Relaxed point defects in Sc3NdHf4O14 (R-3m)

Each is one defect in a periodic cell, named by the atoms that it adds and removes. Nearby atoms may have rearranged, and its site needn't be the most stable one. Unless it was free, the lattice is the bulk crystal's, which may come from another functional.

Nb in place of one Hf atom (Hf15NbNd4O56Sc12, charge -1), loosely relaxed in r2SCAN:
88
Lattice="-7.2927 -4.2105 5.9485 0 8.4209 5.9485 -7.2927 4.2105 -5.9485" pbc="T T T"
O -7.39 4.252 -3.545
Sc -5.463 5.122 -3.065
Hf -3.727 2.132 -3.01
Sc -9.104 5.057 -2.454
O -5.428 2.845 -2.219
O -7.848 6.773 -1.773
O -9.645 3.22 -1.653
O -5.861 5.15 -0.866
O -7.389 2.305 -0.702
O -3.667 3.757 -0.495
O -8.974 5.101 -0.259
Hf -5.627 3.211 -0.148
O -2.121 1.35 0.061
Hf -12.688 3.137 0.054
Hf -9.057 9.393 0.095
Hf -7.316 6.169 0.196
Nd -11.048 6.317 0.207
Hf -8.94 3.144 0.337
O -12.466 1.111 0.426
O -5.179 1.245 0.481
O -5.691 7.444 0.498
O -7.158 10.099 0.559
O -9.386 1.067 0.672
O -10.911 3.744 0.922
O -8.866 7.497 0.899
O -1.7 3.668 1.634
O -5.136 3.431 1.895
O -3.386 -0.056 1.999
O -13.239 2.988 2.115
O -9.298 9.808 2.106
O -11.112 -0.13 2.161
O -5.291 9.337 2.165
O -7.062 0.222 2.308
O -7.129 5.907 2.267
O -3.676 6.207 2.345
O -8.592 2.993 2.422
O -11.098 6.242 2.548
Sc -5.11 1.149 2.697
Sc -9.341 0.945 2.832
Nb -6.846 3.953 2.786
Sc -7.085 10.315 2.772
Hf -0.221 4.065 2.903
Sc -5.529 7.17 2.949
Hf -3.589 -1.881 3.006
Sc -6.966 -1.645 2.969
Sc -11.459 4.067 2.979
Sc -1.793 7.123 2.972
Sc -9.353 7.814 2.998
Sc -3.603 4.297 3.34
O -9.119 -1.232 3.431
O -11.054 2.074 3.478
O -7.384 8.413 3.464
O -3.473 2.124 3.724
O -3.246 8.755 3.768
O -13.184 4.938 3.947
O -5.42 5.069 3.87
O -5.115 -0.813 3.962
O -6.297 2.37 3.985
O -1.688 5.122 3.973
O -10.839 8.972 4.033
O -7.593 4.338 4.877
O -9.265 7.088 4.941
O -8.751 1.13 5.049
O -10.803 4.361 4.974
O -5.288 7.259 5.135
O -7.179 -1.737 5.192
O -12.515 7.13 5.178
Hf -9.048 -0.954 5.62
O -3.695 4.522 5.61
O -2.156 7.108 5.647
Hf -3.599 8.456 5.819
Nd -7.368 -4.143 5.895
Nd -10.941 2.008 5.858
Hf -7.295 2.339 5.899
Hf -9.101 5.232 5.854
Hf -5.693 5.272 5.942
Nd -7.29 8.438 5.868
Hf -12.526 5.218 6.014
Hf -10.94 8.2 5.951
O -5.895 0.859 6.12
O -9.049 3.434 6.871
O -5.804 3.459 6.857
O -7.538 6.128 6.863
O -10.693 6.155 6.869
O -5.153 6.063 7.751
O -7.45 1.786 8.001
Sc -5.815 2.733 8.998
O -7.388 3.975 9.54

Nb in place of one Hf atom (Hf15NbNd4O56Sc12, charge -1), loosely relaxed in HSE06:
88
Lattice="-7.2927 -4.2105 5.9485 0 8.4209 5.9485 -7.2927 4.2105 -5.9485" pbc="T T T"
O -7.391 4.252 -3.548
Sc -5.461 5.123 -3.061
Hf -3.733 2.139 -3.023
Sc -9.113 5.056 -2.447
O -5.425 2.844 -2.211
O -7.846 6.769 -1.775
O -9.646 3.221 -1.65
O -5.863 5.145 -0.86
O -7.385 2.296 -0.694
O -3.67 3.773 -0.466
O -8.973 5.098 -0.256
Hf -5.628 3.212 -0.136
O -2.112 1.347 0.069
Hf -12.697 3.14 0.058
Hf -9.065 9.399 0.098
Hf -7.317 6.168 0.193
Nd -11.036 6.321 0.222
Hf -8.935 3.14 0.339
O -12.473 1.112 0.418
O -5.179 1.246 0.485
O -5.684 7.441 0.487
O -7.161 10.099 0.557
O -9.376 1.061 0.673
O -10.911 3.737 0.925
O -8.86 7.499 0.898
O -1.691 3.669 1.638
O -5.151 3.427 1.905
O -3.401 -0.057 2.005
O -13.237 2.994 2.12
O -9.298 9.807 2.109
O -11.116 -0.123 2.156
O -5.291 9.338 2.157
O -7.065 0.209 2.291
O -7.124 5.889 2.257
O -3.679 6.198 2.332
O -8.586 3 2.417
O -11.092 6.248 2.535
Sc -5.128 1.145 2.709
Sc -9.336 0.951 2.833
Nb -6.842 3.953 2.786
Sc -7.078 10.317 2.774
Hf -0.22 4.072 2.911
Sc -5.531 7.166 2.946
Hf -3.592 -1.883 3.011
Sc -6.982 -1.648 2.957
Sc -11.453 4.064 2.981
Sc -1.801 7.12 2.956
Sc -9.337 7.815 3.006
Sc -3.611 4.292 3.332
O -9.129 -1.224 3.435
O -11.056 2.074 3.489
O -7.371 8.418 3.475
O -3.484 2.115 3.744
O -3.247 8.765 3.769
O -13.174 4.942 3.94
O -5.426 5.064 3.863
O -5.125 -0.828 3.966
O -6.317 2.373 3.97
O -1.696 5.12 3.975
O -10.829 8.969 4.031
O -7.589 4.33 4.871
O -9.262 7.089 4.941
O -10.805 4.365 4.972
O -8.756 1.134 5.054
O -5.288 7.258 5.136
O -7.186 -1.734 5.19
O -12.512 7.131 5.179
Hf -9.056 -0.953 5.626
O -3.696 4.51 5.605
O -2.151 7.114 5.64
Nd -10.942 2.022 5.844
Hf -9.096 5.232 5.849
Hf -3.596 8.461 5.821
Nd -7.369 -4.135 5.886
Hf -7.288 2.336 5.896
Hf -5.687 5.272 5.941
Hf -10.939 8.206 5.948
Nd -7.282 8.443 5.868
Hf -12.531 5.221 6.009
O -5.877 0.87 6.115
O -5.796 3.455 6.85
O -9.049 3.435 6.863
O -7.531 6.129 6.851
O -10.693 6.154 6.863
O -5.157 6.049 7.76
O -7.446 1.791 8.004
Sc -5.813 2.734 8.998
O -7.39 3.968 9.554
